Relaxed structures: Fm-3m CoSi2(111) on P63/mmc Hf2S(10-10)

6 cells of CoSi2(111) on 2 of Hf2S(10-10), with [1-21] along [1-210]; the film is strained by +4.0% and +3.5% in the plane and −2.1% along its normal. The learned potential PET-MAD placed the film on the substrate, for up to three pairs of terminations. DFT then relaxed up to 6 Å on each side of the interface, with the rest of the substrate held and the rest of the film rigid, and the same atoms of each slab alone.

The interface (24 Co, 32 Hf, 16 S and 48 Si atoms), relaxed in r2SCAN+rVV10:
120
Lattice="6.7315 0 0 0 11.71 0 0 0 35.84" pbc="T T F"
S 0.001 8.782 6.611
S 3.367 8.782 6.611
Hf 1.684 7.095 7.663
Hf 5.05 7.095 7.663
Hf 1.678 10.474 7.66
Hf 5.044 10.474 7.66
Hf 3.364 1.066 8.641
Hf 6.729 1.066 8.641
Hf 0.002 4.784 8.642
Hf 3.368 4.784 8.642
S 1.684 2.927 9.418
S 5.05 2.927 9.418
S 1.681 8.784 9.594
S 5.046 8.784 9.594
Hf 3.362 7.029 10.54
Hf 6.728 7.029 10.54
Hf 3.365 10.539 10.543
Hf 6.73 10.539 10.543
Hf 1.683 1.199 11.472
Hf 5.049 1.199 11.472
Hf 1.682 4.66 11.475
Hf 5.048 4.66 11.475
S 0 2.928 12.46
S 3.366 2.928 12.46
S 0 8.783 12.46
S 3.366 8.783 12.46
Hf 1.67 7.051 13.469
Hf 5.052 7.067 13.466
Hf 1.684 10.505 13.45
Hf 5.036 10.51 13.456
Hf 0 1.147 14.325
Hf 3.376 4.714 14.331
Hf 3.373 1.127 14.354
Hf 6.73 4.732 14.361
S 1.694 2.89 15.205
S 5.062 2.966 15.222
S 1.645 8.767 15.42
S 5.024 8.807 15.444
Hf 3.336 7.077 16.378
Hf 6.709 10.518 16.369
Hf 3.308 10.373 16.599
Hf 6.702 7.262 16.708
Hf 5.094 1.177 17.133
Hf 1.735 4.701 17.087
Hf 1.685 1.124 17.199
Hf 5.055 4.759 17.258
S 3.416 2.869 17.768
S 0.063 2.996 17.772
Si 4.402 7.656 18.817
Si 0.976 9.722 18.787
Si 4.172 11.396 19
Si 0.795 6.035 19.058
Co 6.497 11.664 19.517
Si 0.854 1.87 19.618
Si 4.214 3.874 19.647
Co 3.117 5.789 19.556
Co 6.513 7.893 19.65
Co 3.151 9.518 19.552
Co 3.114 1.79 19.698
Co 6.466 3.945 19.744
Si 5.39 5.981 20.441
Si 2.023 7.739 20.393
Si 5.393 9.715 20.376
Si 2.025 11.444 20.387
Si 5.307 1.763 20.505
Si 1.934 3.971 20.524
Si 3.134 9.64 21.913
Si 6.475 11.606 21.935
Si 3.095 1.863 22.034
Si 3.107 5.84 21.958
Si 6.497 7.797 21.962
Si 6.461 3.866 22.061
Co 5.362 1.865 22.712
Co 1.997 3.859 22.72
Co 5.349 5.833 22.686
Co 1.987 7.744 22.684
Co 5.346 9.711 22.673
Co 1.989 11.601 22.652
Si 0.878 1.861 23.379
Si 4.242 3.857 23.386
Si 0.864 5.815 23.387
Si 4.231 7.774 23.378
Si 0.864 9.682 23.377
Si 4.223 11.63 23.38
Si 5.324 1.889 24.984
Si 1.958 3.841 24.984
Si 5.324 5.793 24.984
Si 1.958 7.744 24.984
Si 5.324 9.696 24.984
Si 1.958 11.648 24.984
Co 0.835 1.887 25.681
Co 4.201 3.839 25.681
Co 0.835 5.791 25.681
Co 4.201 7.742 25.681
Co 0.835 9.694 25.681
Co 4.201 11.646 25.681
Si 3.084 1.889 26.395
Si 6.449 3.841 26.395
Si 3.084 5.792 26.395
Si 6.449 7.744 26.395
Si 3.084 9.696 26.395
Si 6.449 11.647 26.395
Si 0.839 1.892 27.992
Si 4.204 3.844 27.992
Si 0.839 5.795 27.992
Si 4.204 7.747 27.992
Si 0.839 9.699 27.992
Si 4.204 11.65 27.992
Co 3.084 1.89 28.674
Co 6.45 3.842 28.674
Co 3.084 5.793 28.674
Co 6.45 7.745 28.674
Co 3.084 9.697 28.674
Co 6.45 11.649 28.674
Si 5.327 1.894 29.255
Si 1.961 3.845 29.255
Si 5.327 5.797 29.255
Si 1.961 7.749 29.255
Si 5.327 9.7 29.255
Si 1.961 11.652 29.255

The strained slab of Fm-3m CoSi2(111) alone (24 Co and 48 Si atoms), relaxed in r2SCAN+rVV10:
72
Lattice="6.7315 0 0 0 11.71 0 0 0 24" pbc="T T F"
Si 0.871 1.887 6.97
Si 4.237 3.839 6.97
Si 0.871 5.791 6.97
Si 4.237 7.742 6.971
Si 0.871 9.694 6.971
Si 4.237 11.646 6.97
Co 3.11 1.888 7.54
Co 6.475 3.84 7.54
Co 3.11 5.792 7.539
Co 6.475 7.743 7.539
Co 3.11 9.695 7.539
Co 6.475 11.647 7.539
Si 5.357 1.888 8.205
Si 1.992 3.84 8.205
Si 5.357 5.792 8.205
Si 1.992 7.743 8.205
Si 5.357 9.695 8.205
Si 1.992 11.647 8.205
Si 3.117 1.89 9.805
Si 6.483 3.841 9.805
Si 3.117 5.793 9.805
Si 6.483 7.745 9.805
Si 3.117 9.696 9.805
Si 6.483 11.648 9.805
Co 5.368 1.891 10.506
Co 2.002 3.843 10.506
Co 5.368 5.794 10.506
Co 2.002 7.746 10.506
Co 5.368 9.698 10.506
Co 2.002 11.649 10.506
Si 0.884 1.891 11.177
Si 4.25 3.843 11.177
Si 0.884 5.795 11.177
Si 4.25 7.746 11.177
Si 0.884 9.698 11.178
Si 4.25 11.649 11.177
Si 5.363 1.895 12.793
Si 1.997 3.846 12.793
Si 5.363 5.798 12.793
Si 1.997 7.75 12.793
Si 5.363 9.701 12.793
Si 1.997 11.653 12.793
Co 0.874 1.893 13.491
Co 4.24 3.844 13.491
Co 0.874 5.796 13.491
Co 4.24 7.748 13.491
Co 0.874 9.699 13.491
Co 4.24 11.651 13.491
Si 3.123 1.894 14.205
Si 6.489 3.846 14.205
Si 3.123 5.798 14.205
Si 6.489 7.749 14.205
Si 3.123 9.701 14.205
Si 6.489 11.653 14.205
Si 0.878 1.897 15.801
Si 4.244 3.849 15.801
Si 0.878 5.801 15.801
Si 4.244 7.752 15.801
Si 0.878 9.704 15.801
Si 4.244 11.656 15.801
Co 3.123 1.896 16.484
Co 6.489 3.847 16.484
Co 3.123 5.799 16.484
Co 6.489 7.751 16.484
Co 3.123 9.702 16.484
Co 6.489 11.654 16.484
Si 5.366 1.899 17.064
Si 2 3.851 17.064
Si 5.366 5.802 17.064
Si 2 7.754 17.064
Si 5.366 9.706 17.064
Si 2 11.657 17.064
